Relaxed structures from a DFT study of these cases:
- RuO4 adsorbed on a full inhibitor layer of HCOOH (bound by HCOOH + OH* → CHO2* + H2O; 4.1 per nm²) on amorphous SiO2 with 4.1 OH per nm²
- the reaction [CO2]H* + RuO4 → [CO2]ORuO2(OH)* at a full inhibitor layer of HCOOH (bound by HCOOH + OH* → CHO2* + H2O; 4.1 per nm²) on amorphous SiO2 with 4.1 OH per nm²
- RuO4 adsorbed on a full inhibitor layer of HCOOH (bound by HCOOH + OH* → CHO2* + H2O; 4.1 per nm²), less one molecule per cell, on amorphous SiO2 with 4.1 OH per nm²
- the reaction [CO2]H* + RuO4 → [CO2]ORuO2(OH)* at a full inhibitor layer of HCOOH (bound by HCOOH + OH* → CHO2* + H2O; 4.1 per nm²), less one molecule per cell, on amorphous SiO2 with 4.1 OH per nm²
- the reaction O-H* + RuO4 → O-RuO3(OH)* at a full inhibitor layer of HCOOH (bound by HCOOH + OH* → CHO2* + H2O; 4.1 per nm²), less one molecule per cell, on amorphous SiO2 with 4.1 OH per nm²

They can include metastable forms and reference structures, such as a clean host or a free molecule. Learned potentials proposed many of the starting structures, and made any amorphous part.

A slab (C6H12O70RuSi29), relaxed in r2SCAN+rVV10 with the first 34 atoms held:
118
Lattice="12.0481 0 0 -0.1842 12.0409 0 0 0 25" pbc="T T F"
H 6.495 8.504 6
H 1.397 2.37 6.221
H 5.891 4.253 6.189
H 11.44 11.547 6.235
O 0.269 11.591 6.618
O 0.771 2.226 6.933
O 8.161 3.645 7.092
H 10.633 4.226 7.212
Si 6.606 3.958 7.436
Si 6.571 8.685 7.449
Si 0.771 0.764 7.654
O 7.192 10.182 7.744
H 2.94 4.14 7.884
Si 9.444 3.98 8.027
O 5.941 2.668 8.148
O 7.549 7.546 8.092
O 5.076 8.57 8.086
O 2.237 0.405 8.21
O 6.488 5.182 8.481
O 9.145 0.083 8.704
O 11.695 0.874 8.784
O 9.067 5.368 8.81
O 3.884 10.753 8.875
O 9.703 2.679 8.951
Si 7.654 6.183 8.968
Si 7.948 10.878 9.001
Si 3.326 0.06 9.347
Si 10.2 1.178 9.301
Si 4.285 9.267 9.312
O 8.806 9.659 9.647
O 2.968 8.441 9.835
O 6.863 11.426 10.101
O 5.329 9.28 10.562
O 2.308 11.819 10.685
Si 3.012 4.305 9.323
O 3.049 5.901 9.438
O 4.474 1.159 9.656
Si 5.355 2.514 9.662
O 4.367 3.736 9.99
O 1.779 3.638 10.137
O 7.321 6.437 10.531
Si 2.86 7.017 10.557
O 6.521 2.63 10.794
O 10.32 1.099 10.906
O 1.399 6.777 11.223
Si 9.194 9.482 11.221
O 11.704 3.284 11.527
O 10.67 10.021 11.517
Si 1.272 3.326 11.645
O 4.125 7.031 11.582
O 9.002 7.968 11.736
Si 7.101 11.488 11.707
O 9.017 3.189 11.763
Si 10.428 2.378 11.904
Si 4.964 8.397 11.917
Si 7.581 2.456 12.002
Si 7.666 7.077 11.966
Si 1.989 0.295 12.129
O 7.909 0.875 12.085
O 8.169 10.365 12.091
O 1.937 1.931 12.164
O 0.299 11.832 12.337
O 6.398 7.945 12.521
O 1.646 4.591 12.63
Si 1.143 6.147 12.695
O 5.851 11.274 12.718
Si 11.399 10.638 12.825
O 3.981 9.258 12.862
O 8.001 5.96 13.088
O 2.745 11.619 13.243
O 11.663 6.198 13.265
O 10.689 1.865 13.407
O 0.206 9.386 13.382
O 7.089 2.836 13.501
O 4.054 3.246 13.722
O 1.903 7.213 13.665
O 10.311 11.288 13.869
Si 3.342 10.282 13.95
Si 1.143 8.495 14.352
Si 5.888 11.327 14.355
Si 10.219 0.74 14.453
Si 8.425 5.967 14.641
O 6.134 0.803 14.849
Si 7.298 1.914 14.824
Si 11.29 6.551 14.819
O 7.166 10.386 14.822
O 8.696 1.081 14.856
O 9.722 6.904 14.891
O 2.297 9.47 14.883
O 4.534 10.712 14.94
O 1.713 2.608 14.958
Ru 3.168 3.436 15.14
O 8.885 4.438 15.057
O 5.689 5.092 15.137
O 0.111 7.797 15.404
O 2.812 5.055 15.459
O 0.687 11.863 15.451
O 7.243 6.648 15.579
O 11.674 5.196 15.665
C 6.029 6.087 15.716
O 11.029 0.971 15.877
C 7.633 10.332 16.087
C 0.224 0.542 16.159
O 7.123 2.795 16.182
H 8.424 9.575 16.168
C 9.286 4.212 16.349
O 4.001 2.751 16.43
H 9.736 3.219 16.447
H 5.406 6.656 16.415
C 0.25 5.03 16.861
O 7.239 11.018 16.985
H 0.555 0.938 17.126
O 9.178 5.021 17.219
O 0.425 3.946 17.323
H 0.566 5.974 17.325
H 6.287 1.37 17.428
C 6.583 2.426 17.39
O 6.483 3.212 18.274

A slab (C6H12O70RuSi29), relaxed in r2SCAN+rVV10 with the first 34 atoms held:
118
Lattice="12.0481 0 0 -0.1842 12.0409 0 0 0 25" pbc="T T F"
H 6.495 8.504 6
H 1.397 2.37 6.221
H 5.891 4.253 6.189
H 11.44 11.547 6.235
O 0.269 11.591 6.618
O 0.771 2.226 6.933
O 8.161 3.645 7.092
H 10.633 4.226 7.212
Si 6.606 3.958 7.436
Si 6.571 8.685 7.449
Si 0.771 0.764 7.654
O 7.192 10.182 7.744
H 2.94 4.14 7.884
Si 9.444 3.98 8.027
O 5.941 2.668 8.148
O 7.549 7.546 8.092
O 5.076 8.57 8.086
O 2.237 0.405 8.21
O 6.488 5.182 8.481
O 9.145 0.083 8.704
O 11.695 0.874 8.784
O 9.067 5.368 8.81
O 3.884 10.753 8.875
O 9.703 2.679 8.951
Si 7.654 6.183 8.968
Si 7.948 10.878 9.001
Si 3.326 0.06 9.347
Si 10.2 1.178 9.301
Si 4.285 9.267 9.312
O 8.806 9.659 9.647
O 2.968 8.441 9.835
O 6.863 11.426 10.101
O 5.329 9.28 10.562
O 2.308 11.819 10.685
Si 3.011 4.302 9.324
O 3.043 5.9 9.436
O 4.475 1.159 9.658
Si 5.355 2.516 9.664
O 4.367 3.738 9.991
O 1.78 3.631 10.14
O 7.317 6.437 10.53
Si 2.859 7.016 10.556
O 6.52 2.634 10.798
O 10.318 1.098 10.908
O 1.4 6.774 11.226
Si 9.197 9.482 11.221
O 11.71 3.277 11.536
O 10.674 10.018 11.519
O 4.128 7.027 11.578
Si 1.279 3.321 11.65
O 9.001 7.967 11.734
Si 7.1 11.486 11.707
O 9.018 3.188 11.766
Si 10.429 2.375 11.91
Si 4.963 8.396 11.916
Si 7.58 2.46 12.008
Si 7.664 7.078 11.964
Si 1.992 0.292 12.133
O 7.899 0.877 12.092
O 8.176 10.37 12.09
O 1.948 1.929 12.175
O 0.301 11.831 12.342
O 6.398 7.948 12.521
O 1.657 4.587 12.634
Si 1.149 6.142 12.699
O 5.848 11.259 12.712
Si 11.399 10.636 12.83
O 3.973 9.251 12.86
O 7.994 5.958 13.086
O 2.747 11.615 13.247
O 11.669 6.185 13.272
O 10.685 1.863 13.414
O 0.204 9.383 13.39
O 7.094 2.844 13.509
O 1.908 7.211 13.667
O 4.073 3.264 13.821
O 10.311 11.286 13.873
Si 3.342 10.276 13.953
Si 5.89 11.317 14.348
Si 1.143 8.489 14.357
Si 10.215 0.738 14.461
Si 8.401 6.017 14.643
O 6.129 0.796 14.83
Si 7.29 1.91 14.826
Si 11.281 6.549 14.819
O 7.174 10.381 14.812
O 8.69 1.078 14.862
O 9.72 6.931 14.867
O 2.298 9.464 14.889
O 4.54 10.697 14.939
O 1.702 2.614 14.995
O 8.809 4.495 15.127
Ru 3.145 3.453 15.212
O 5.681 5.179 15.225
O 0.114 7.785 15.408
O 2.773 5.073 15.507
O 7.224 6.78 15.524
O 0.684 11.862 15.462
O 11.626 5.192 15.68
C 6.008 6.232 15.698
O 11.021 0.963 15.888
C 7.62 10.314 16.084
C 0.213 0.53 16.175
O 7.095 2.768 16.198
H 8.416 9.563 16.172
H 5.372 6.87 16.324
C 9.188 4.317 16.431
O 3.953 2.789 16.528
H 9.606 3.317 16.585
C 0.188 5.032 16.884
O 7.199 10.984 16.983
H 0.535 0.91 17.151
O 9.098 5.172 17.259
H 6.246 1.292 17.378
C 6.599 2.331 17.404
O 0.362 3.951 17.352
H 0.495 5.979 17.351
O 6.586 3.048 18.349

A slab (C6H12O66Si29), relaxed in r2SCAN+rVV10 with the first 34 atoms held:
113
Lattice="12.0481 0 0 -0.1842 12.0409 0 0 0 25" pbc="T T F"
H 6.495 8.504 6
H 1.397 2.37 6.221
H 5.891 4.253 6.189
H 11.44 11.547 6.235
O 0.269 11.591 6.618
O 0.771 2.226 6.933
O 8.161 3.645 7.092
H 10.633 4.226 7.212
Si 6.606 3.958 7.436
Si 6.571 8.685 7.449
Si 0.771 0.764 7.654
O 7.192 10.182 7.744
H 2.94 4.14 7.884
Si 9.444 3.98 8.027
O 5.941 2.668 8.148
O 7.549 7.546 8.092
O 5.076 8.57 8.086
O 2.237 0.405 8.21
O 6.488 5.182 8.481
O 9.145 0.083 8.704
O 11.695 0.874 8.784
O 9.067 5.368 8.81
O 3.884 10.753 8.875
O 9.703 2.679 8.951
Si 7.654 6.183 8.968
Si 7.948 10.878 9.001
Si 3.326 0.06 9.347
Si 10.2 1.178 9.301
Si 4.285 9.267 9.312
O 8.806 9.659 9.647
O 2.968 8.441 9.835
O 6.863 11.426 10.101
O 5.329 9.28 10.562
O 2.308 11.819 10.685
Si 3.011 4.298 9.327
O 3.028 5.895 9.438
O 4.471 1.161 9.655
Si 5.354 2.514 9.657
O 4.375 3.743 9.988
O 1.797 3.617 10.159
O 7.321 6.435 10.529
Si 2.863 7.016 10.556
O 6.532 2.619 10.772
O 10.321 1.098 10.907
O 1.41 6.79 11.242
Si 9.19 9.48 11.222
O 11.72 3.272 11.537
O 10.658 10.029 11.533
O 4.14 7.02 11.566
Si 1.289 3.318 11.671
O 9.008 7.963 11.73
Si 7.097 11.483 11.707
O 9.021 3.186 11.756
Si 10.434 2.379 11.904
Si 4.974 8.384 11.915
Si 7.586 2.45 11.983
Si 7.676 7.068 11.964
Si 1.992 0.289 12.137
O 7.911 0.869 12.088
O 8.162 10.358 12.094
O 1.954 1.927 12.209
O 0.299 11.827 12.323
O 6.409 7.938 12.52
O 1.649 4.591 12.645
Si 1.148 6.142 12.704
O 5.845 11.267 12.713
Si 11.39 10.652 12.834
O 3.987 9.222 12.878
O 8.026 5.944 13.072
O 2.752 11.583 13.224
O 11.658 6.217 13.251
O 10.678 1.881 13.416
O 0.186 9.4 13.412
O 7.057 2.838 13.464
O 1.899 7.201 13.697
Si 3.344 10.261 13.948
O 10.327 11.317 13.901
Si 1.127 8.49 14.363
Si 5.881 11.324 14.35
Si 10.202 0.772 14.473
Si 8.417 5.937 14.633
O 6.113 0.807 14.825
Si 7.262 1.93 14.798
O 5.542 5.274 14.81
Si 11.28 6.539 14.81
O 7.176 10.409 14.82
O 8.675 1.129 14.871
O 9.712 6.874 14.904
O 2.277 9.479 14.891
O 4.534 10.694 14.94
O 8.88 4.403 15.042
O 1 0.457 15.235
O 0.095 7.784 15.412
C 5.942 6.131 15.542
O 11.683 5.163 15.613
O 7.22 6.576 15.567
O 10.977 1.003 15.92
C 0.255 0.851 16.09
O 7.023 2.845 16.129
C 7.596 10.34 16.104
H 8.409 9.608 16.199
C 9.271 4.167 16.334
H 5.338 6.668 16.283
H 9.675 3.155 16.438
C 0.271 4.924 16.785
H 5.343 1.952 16.923
C 5.956 2.861 16.985
O 7.143 10.993 16.997
H 0.552 1.132 17.105
O 0.448 3.813 17.178
O 9.204 4.982 17.202
H 0.594 5.837 17.306
O 5.763 3.78 17.713

A slab (C6H12O66Si29), relaxed in r2SCAN+rVV10 with the first 34 atoms held:
113
Lattice="12.0481 0 0 -0.1842 12.0409 0 0 0 25" pbc="T T F"
H 6.495 8.504 6
H 1.397 2.37 6.221
H 5.891 4.253 6.189
H 11.44 11.547 6.235
O 0.269 11.591 6.618
O 0.771 2.226 6.933
O 8.161 3.645 7.092
H 10.633 4.226 7.212
Si 6.606 3.958 7.436
Si 6.571 8.685 7.449
Si 0.771 0.764 7.654
O 7.192 10.182 7.744
H 2.94 4.14 7.884
Si 9.444 3.98 8.027
O 5.941 2.668 8.148
O 7.549 7.546 8.092
O 5.076 8.57 8.086
O 2.237 0.405 8.21
O 6.488 5.182 8.481
O 9.145 0.083 8.704
O 11.695 0.874 8.784
O 9.067 5.368 8.81
O 3.884 10.753 8.875
O 9.703 2.679 8.951
Si 7.654 6.183 8.968
Si 7.948 10.878 9.001
Si 3.326 0.06 9.347
Si 10.2 1.178 9.301
Si 4.285 9.267 9.312
O 8.806 9.659 9.647
O 2.968 8.441 9.835
O 6.863 11.426 10.101
O 5.329 9.28 10.562
O 2.308 11.819 10.685
Si 3.01 4.297 9.328
O 3.026 5.895 9.439
O 4.471 1.161 9.655
Si 5.354 2.515 9.658
O 4.375 3.743 9.988
O 1.797 3.614 10.158
O 7.32 6.435 10.528
Si 2.863 7.016 10.557
O 6.531 2.621 10.775
O 10.321 1.098 10.907
O 1.411 6.791 11.245
Si 9.191 9.479 11.222
O 11.72 3.271 11.539
O 10.66 10.026 11.532
O 4.141 7.019 11.565
Si 1.29 3.317 11.672
O 9.006 7.963 11.729
Si 7.098 11.482 11.707
O 9.021 3.185 11.76
Si 10.435 2.377 11.906
Si 4.973 8.385 11.914
Si 7.585 2.45 11.986
Si 7.673 7.069 11.963
Si 1.992 0.288 12.137
O 7.91 0.869 12.088
O 8.164 10.359 12.093
O 1.954 1.926 12.21
O 0.299 11.825 12.322
O 6.408 7.939 12.52
O 1.652 4.59 12.645
Si 1.151 6.141 12.706
O 5.845 11.263 12.713
Si 11.392 10.648 12.833
O 3.983 9.222 12.875
O 8.019 5.946 13.073
O 2.753 11.584 13.224
O 11.661 6.214 13.253
O 10.68 1.876 13.417
O 0.19 9.395 13.408
O 7.06 2.835 13.47
O 1.902 7.198 13.701
Si 3.344 10.261 13.948
O 10.329 11.311 13.899
Si 1.13 8.488 14.363
Si 5.882 11.319 14.35
Si 10.204 0.765 14.472
Si 8.412 5.952 14.634
O 6.113 0.802 14.824
Si 7.265 1.923 14.801
Si 11.279 6.542 14.81
O 7.178 10.403 14.817
O 8.676 1.12 14.869
O 5.56 5.253 14.869
O 9.712 6.885 14.895
O 2.277 9.478 14.891
O 4.536 10.69 14.939
O 8.863 4.419 15.058
O 0.998 0.422 15.244
O 0.095 7.786 15.412
O 11.675 5.166 15.617
C 5.949 6.147 15.563
O 7.22 6.613 15.56
O 10.979 0.995 15.92
C 0.254 0.832 16.094
O 7.039 2.825 16.142
C 7.595 10.33 16.102
H 8.413 9.603 16.194
H 5.341 6.706 16.284
C 9.255 4.197 16.351
H 9.652 3.184 16.469
C 0.237 4.929 16.804
H 5.302 2.001 16.886
C 5.963 2.873 16.983
O 7.135 10.974 16.998
H 0.553 1.119 17.107
O 0.407 3.819 17.202
O 9.194 5.024 17.209
H 0.548 5.843 17.33
O 5.808 3.779 17.736

A slab (C6H12O66Si29), relaxed in r2SCAN+rVV10 with the first 34 atoms held:
113
Lattice="12.0481 0 0 -0.1842 12.0409 0 0 0 25" pbc="T T F"
H 6.495 8.504 6
H 1.397 2.37 6.221
H 5.891 4.253 6.189
H 11.44 11.547 6.235
O 0.269 11.591 6.618
O 0.771 2.226 6.933
O 8.161 3.645 7.092
H 10.633 4.226 7.212
Si 6.606 3.958 7.436
Si 6.571 8.685 7.449
Si 0.771 0.764 7.654
O 7.192 10.182 7.744
H 2.94 4.14 7.884
Si 9.444 3.98 8.027
O 5.941 2.668 8.148
O 7.549 7.546 8.092
O 5.076 8.57 8.086
O 2.237 0.405 8.21
O 6.488 5.182 8.481
O 9.145 0.083 8.704
O 11.695 0.874 8.784
O 9.067 5.368 8.81
O 3.884 10.753 8.875
O 9.703 2.679 8.951
Si 7.654 6.183 8.968
Si 7.948 10.878 9.001
Si 3.326 0.06 9.347
Si 10.2 1.178 9.301
Si 4.285 9.267 9.312
O 8.806 9.659 9.647
O 2.968 8.441 9.835
O 6.863 11.426 10.101
O 5.329 9.28 10.562
O 2.308 11.819 10.685
Si 3.008 4.296 9.327
O 3.025 5.894 9.434
O 4.473 1.161 9.656
Si 5.356 2.516 9.661
O 4.373 3.742 9.987
O 1.794 3.618 10.163
O 7.314 6.439 10.527
Si 2.867 7.014 10.553
O 6.53 2.632 10.784
O 10.315 1.096 10.908
O 1.415 6.781 11.243
Si 9.2 9.479 11.217
O 11.717 3.265 11.547
O 10.677 10.009 11.514
O 4.147 7.014 11.558
Si 1.287 3.31 11.674
O 9.005 7.964 11.728
Si 7.099 11.475 11.71
O 9.02 3.175 11.79
Si 10.435 2.364 11.92
Si 4.968 8.386 11.912
Si 7.575 2.452 12.005
Si 7.667 7.078 11.958
Si 1.996 0.283 12.14
O 7.89 0.87 12.096
O 8.185 10.368 12.088
O 1.952 1.922 12.213
O 0.306 11.812 12.319
O 6.406 7.952 12.521
O 1.652 4.58 12.655
Si 1.159 6.136 12.705
O 5.858 11.227 12.72
Si 11.4 10.631 12.822
O 3.963 9.215 12.861
O 8.005 5.955 13.072
O 2.762 11.586 13.226
O 11.675 6.192 13.272
O 10.703 1.852 13.423
O 0.196 9.373 13.393
O 7.045 2.836 13.491
O 1.915 7.186 13.699
Si 3.347 10.258 13.945
O 10.325 11.285 13.877
Si 1.14 8.481 14.357
Si 5.9 11.282 14.362
Si 10.205 0.733 14.468
Si 8.387 6.007 14.634
O 6.121 0.769 14.82
O 8.687 1.124 14.849
Si 7.261 1.896 14.803
Si 11.273 6.546 14.819
O 7.234 10.449 14.839
O 5.388 5.635 14.879
O 9.713 6.903 14.892
O 2.279 9.475 14.886
O 4.547 10.656 14.932
O 8.8 4.478 15.092
O 0.97 0.263 15.254
O 0.114 7.773 15.409
C 5.898 6.538 15.474
O 7.229 6.78 15.505
O 11.547 5.196 15.72
O 10.974 0.92 15.923
H 1.55 5.232 15.929
C 7.451 9.846 16.039
C 0.233 0.671 16.111
O 6.969 2.818 16.143
C 0.657 4.609 16.096
H 5.372 7.292 16.074
H 8.484 9.475 16.08
C 9.165 4.225 16.385
H 9.67 3.255 16.457
O 0.68 3.516 16.572
O 6.637 9.727 16.9
H 0.528 0.882 17.142
O 8.949 4.969 17.292
C 6.942 2.258 17.38
O 7.28 1.138 17.621
H 6.583 2.989 18.115

A slab (C6H12O70RuSi29), relaxed in r2SCAN+rVV10 with the first 34 atoms held:
118
Lattice="12.0481 0 0 -0.1842 12.0409 0 0 0 25" pbc="T T F"
H 6.495 8.504 6
H 1.397 2.37 6.221
H 5.891 4.253 6.189
H 11.44 11.547 6.235
O 0.269 11.591 6.618
O 0.771 2.226 6.933
O 8.161 3.645 7.092
H 10.633 4.226 7.212
Si 6.606 3.958 7.436
Si 6.571 8.685 7.449
Si 0.771 0.764 7.654
O 7.192 10.182 7.744
H 2.94 4.14 7.884
Si 9.444 3.98 8.027
O 5.941 2.668 8.148
O 7.549 7.546 8.092
O 5.076 8.57 8.086
O 2.237 0.405 8.21
O 6.488 5.182 8.481
O 9.145 0.083 8.704
O 11.695 0.874 8.784
O 9.067 5.368 8.81
O 3.884 10.753 8.875
O 9.703 2.679 8.951
Si 7.654 6.183 8.968
Si 7.948 10.878 9.001
Si 3.326 0.06 9.347
Si 10.2 1.178 9.301
Si 4.285 9.267 9.312
O 8.806 9.659 9.647
O 2.968 8.441 9.835
O 6.863 11.426 10.101
O 5.329 9.28 10.562
O 2.308 11.819 10.685
Si 3.005 4.291 9.324
O 3.02 5.889 9.438
O 4.474 1.161 9.656
Si 5.354 2.517 9.662
O 4.371 3.743 9.988
O 1.789 3.589 10.134
O 7.323 6.428 10.535
Si 2.846 7.014 10.549
O 6.521 2.634 10.795
O 10.31 1.096 10.907
O 1.38 6.787 11.21
Si 9.199 9.483 11.221
O 11.714 3.27 11.532
O 10.673 10.015 11.527
O 4.123 7.018 11.564
Si 1.285 3.31 11.653
O 8.994 7.969 11.74
Si 7.098 11.48 11.706
O 9.015 3.185 11.769
Si 10.431 2.375 11.907
Si 4.95 8.389 11.909
Si 7.577 2.458 12.007
Si 7.656 7.084 11.965
Si 1.999 0.287 12.14
O 7.883 0.874 12.104
O 8.181 10.373 12.09
O 1.948 1.925 12.209
O 0.313 11.806 12.331
O 6.385 7.943 12.52
O 1.676 4.595 12.595
Si 1.153 6.141 12.681
O 5.848 11.225 12.703
Si 11.402 10.629 12.84
O 3.961 9.231 12.86
O 7.975 5.98 13.117
O 2.779 11.606 13.226
O 11.694 6.144 13.304
O 10.68 1.867 13.41
O 0.176 9.367 13.416
O 7.08 2.851 13.507
O 1.912 7.216 13.639
Si 3.34 10.267 13.948
O 10.324 11.298 13.888
Si 5.89 11.292 14.338
Si 1.146 8.474 14.364
Si 10.218 0.752 14.467
H 2.72 3.81 14.72
Si 8.424 6.045 14.656
O 6.124 0.777 14.795
Si 7.274 1.898 14.815
O 3.592 4.232 14.841
O 7.193 10.388 14.816
O 8.688 1.094 14.865
Si 11.317 6.503 14.861
O 9.759 6.903 14.893
O 2.268 9.496 14.879
O 4.55 10.66 14.935
O 8.703 4.529 15.207
O 0.973 0.193 15.258
O 0.948 3.455 15.438
O 0.141 7.751 15.416
O 7.292 6.955 15.487
O 11.555 5.149 15.753
O 11.012 0.981 15.902
C 0.742 4.558 15.897
O 5.645 5.537 15.956
C 6.119 6.668 15.96
O 3.437 6.978 16.048
C 0.274 0.726 16.074
C 7.652 10.384 16.085
O 7.046 2.736 16.193
H 8.512 9.706 16.179
H 5.573 7.533 16.348
Ru 3.529 5.317 16.367
C 9.025 4.398 16.541
O 1.548 5.325 16.562
H 9.456 3.413 16.738
O 7.183 11.031 16.976
H 0.608 1.054 17.065
H 5.79 1.433 17.194
C 6.385 2.344 17.333
O 8.859 5.274 17.33
O 3.871 4.442 17.748
O 6.481 2.968 18.337

A slab (C6H12O70RuSi29), relaxed in r2SCAN+rVV10 with the first 34 atoms held:
118
Lattice="12.0481 0 0 -0.1842 12.0409 0 0 0 25" pbc="T T F"
H 6.495 8.504 6
H 1.397 2.37 6.221
H 5.891 4.253 6.189
H 11.44 11.547 6.235
O 0.269 11.591 6.618
O 0.771 2.226 6.933
O 8.161 3.645 7.092
H 10.633 4.226 7.212
Si 6.606 3.958 7.436
Si 6.571 8.685 7.449
Si 0.771 0.764 7.654
O 7.192 10.182 7.744
H 2.94 4.14 7.884
Si 9.444 3.98 8.027
O 5.941 2.668 8.148
O 7.549 7.546 8.092
O 5.076 8.57 8.086
O 2.237 0.405 8.21
O 6.488 5.182 8.481
O 9.145 0.083 8.704
O 11.695 0.874 8.784
O 9.067 5.368 8.81
O 3.884 10.753 8.875
O 9.703 2.679 8.951
Si 7.654 6.183 8.968
Si 7.948 10.878 9.001
Si 3.326 0.06 9.347
Si 10.2 1.178 9.301
Si 4.285 9.267 9.312
O 8.806 9.659 9.647
O 2.968 8.441 9.835
O 6.863 11.426 10.101
O 5.329 9.28 10.562
O 2.308 11.819 10.685
Si 3.003 4.29 9.325
O 3.013 5.888 9.441
O 4.474 1.161 9.656
Si 5.354 2.517 9.662
O 4.371 3.744 9.987
O 1.789 3.586 10.135
O 7.322 6.429 10.535
Si 2.846 7.015 10.551
O 6.52 2.635 10.795
O 10.31 1.095 10.907
O 1.382 6.794 11.219
Si 9.2 9.482 11.221
O 11.714 3.268 11.533
O 10.674 10.012 11.527
O 4.125 7.018 11.563
Si 1.285 3.308 11.654
O 8.993 7.968 11.739
Si 7.098 11.479 11.706
O 9.015 3.184 11.77
Si 10.431 2.373 11.908
Si 4.95 8.39 11.91
Si 7.576 2.458 12.008
Si 7.655 7.085 11.964
Si 1.999 0.286 12.141
O 7.881 0.874 12.104
O 8.182 10.373 12.09
O 1.948 1.924 12.21
O 0.312 11.805 12.33
O 6.385 7.944 12.52
O 1.675 4.595 12.595
Si 1.155 6.141 12.686
O 5.848 11.222 12.703
Si 11.404 10.626 12.839
O 3.959 9.229 12.861
O 7.971 5.978 13.114
O 2.778 11.605 13.227
O 11.694 6.148 13.302
O 10.679 1.863 13.41
O 0.182 9.364 13.412
O 7.081 2.85 13.507
O 1.915 7.207 13.654
Si 3.338 10.265 13.949
O 10.327 11.294 13.888
Si 5.889 11.29 14.338
Si 1.146 8.472 14.368
Si 10.218 0.748 14.467
H 2.711 3.799 14.74
Si 8.421 6.045 14.653
O 6.123 0.775 14.793
Si 7.275 1.895 14.814
O 3.582 4.23 14.847
O 7.192 10.386 14.817
O 8.688 1.09 14.864
Si 11.312 6.504 14.86
O 9.755 6.905 14.888
O 2.267 9.495 14.881
O 4.549 10.659 14.935
O 8.696 4.532 15.21
O 0.974 0.195 15.259
O 0.944 3.453 15.439
O 0.133 7.755 15.416
O 7.29 6.959 15.484
O 11.546 5.146 15.746
O 11.012 0.978 15.903
C 0.739 4.562 15.886
O 5.633 5.547 15.931
C 6.117 6.675 15.956
C 0.274 0.727 16.075
O 3.44 7.018 16.122
C 7.651 10.385 16.087
O 7.046 2.732 16.193
H 8.51 9.707 16.183
Ru 3.537 5.334 16.354
H 5.58 7.535 16.364
C 9.018 4.405 16.545
O 1.547 5.346 16.523
H 9.45 3.422 16.746
O 7.183 11.037 16.976
H 0.607 1.057 17.064
H 5.756 1.451 17.179
C 6.367 2.351 17.326
O 8.848 5.284 17.331
O 3.854 4.523 17.791
O 6.465 2.972 18.332

A slab (C5H12O69RuSi29), relaxed in r2SCAN+rVV10 with the first 34 atoms held:
116
Lattice="12.0481 0 0 -0.1842 12.0409 0 0 0 27.5" pbc="T T F"
H 6.495 8.504 6
H 1.397 2.37 6.221
H 5.891 4.253 6.189
H 11.44 11.547 6.235
O 0.269 11.591 6.618
O 0.771 2.226 6.933
O 8.161 3.645 7.092
H 10.633 4.226 7.212
Si 6.606 3.958 7.436
Si 6.571 8.685 7.449
Si 0.771 0.764 7.654
O 7.192 10.182 7.743
H 2.94 4.14 7.884
Si 9.444 3.98 8.027
O 5.941 2.668 8.148
O 7.549 7.546 8.092
O 5.076 8.57 8.086
O 2.237 0.405 8.21
O 6.488 5.182 8.481
O 9.145 0.083 8.704
O 11.695 0.874 8.784
O 9.067 5.368 8.81
O 3.884 10.753 8.875
O 9.703 2.679 8.951
Si 7.654 6.183 8.968
Si 7.948 10.878 9
Si 3.326 0.06 9.347
Si 10.2 1.178 9.301
Si 4.285 9.267 9.312
O 8.806 9.659 9.647
O 2.968 8.441 9.835
O 6.863 11.426 10.101
O 5.329 9.28 10.562
O 2.308 11.819 10.685
Si 3.003 4.308 9.328
O 3.005 5.902 9.467
O 4.474 1.164 9.661
Si 5.355 2.522 9.666
O 4.367 3.747 9.984
O 1.78 3.623 10.145
O 7.318 6.444 10.527
Si 2.841 7.026 10.585
O 6.522 2.655 10.804
O 10.332 1.092 10.905
Si 9.214 9.483 11.212
O 1.401 6.781 11.301
O 10.705 9.998 11.471
O 11.728 3.267 11.572
O 4.124 7.038 11.591
Si 1.299 3.318 11.661
O 9.008 7.973 11.724
Si 7.117 11.487 11.705
O 9.046 3.184 11.768
Si 10.448 2.355 11.919
Si 4.964 8.405 11.918
Si 7.603 2.464 11.995
Si 7.666 7.094 11.959
Si 2.008 0.297 12.134
O 7.916 0.883 12.056
O 8.207 10.385 12.087
O 1.975 1.931 12.181
O 0.313 11.842 12.32
O 6.403 7.971 12.514
O 1.685 4.57 12.655
O 5.88 11.277 12.733
Si 1.173 6.123 12.775
Si 11.457 10.599 12.772
O 3.986 9.268 12.866
O 7.982 5.992 13.092
O 2.765 11.627 13.246
O 0.319 9.365 13.272
O 10.7 1.813 13.418
O 11.716 6.103 13.413
O 7.156 2.815 13.521
O 4.217 3.343 13.707
O 1.939 7.19 13.737
O 10.366 11.203 13.836
Si 3.353 10.291 13.958
Si 10.253 0.643 14.431
Si 1.171 8.506 14.35
Si 5.907 11.312 14.37
Si 8.4 6.085 14.652
O 8.709 0.933 14.787
Si 7.368 1.837 14.798
O 9.7 7.043 14.821
O 7.172 10.355 14.832
O 6.154 0.791 14.88
H 11.603 3.753 14.949
Si 11.253 6.626 14.905
O 2.315 9.484 14.897
O 4.547 10.712 14.949
O 2.024 2.402 15.01
Ru 3.358 3.419 15.154
O 8.831 4.68 15.272
O 5.729 5.226 15.252
O 0.076 7.911 15.382
O 0.715 11.824 15.447
O 2.789 4.973 15.471
O 7.2 6.896 15.493
C 5.996 6.335 15.638
H 8.2 4.126 15.77
O 11.012 0.846 15.878
C 11.723 4.158 15.967
O 11.548 5.493 16.045
H 5.293 7.004 16.149
C 7.652 10.303 16.092
C 0.205 0.431 16.182
O 7.336 2.761 16.151
H 8.443 9.547 16.167
O 4.31 2.86 16.424
O -0.051 3.501 16.923
O 7.268 10.996 16.991
H 0.487 0.764 17.185
C 6.92 2.441 17.43
H 6.555 1.41 17.51
O 6.987 3.243 18.299
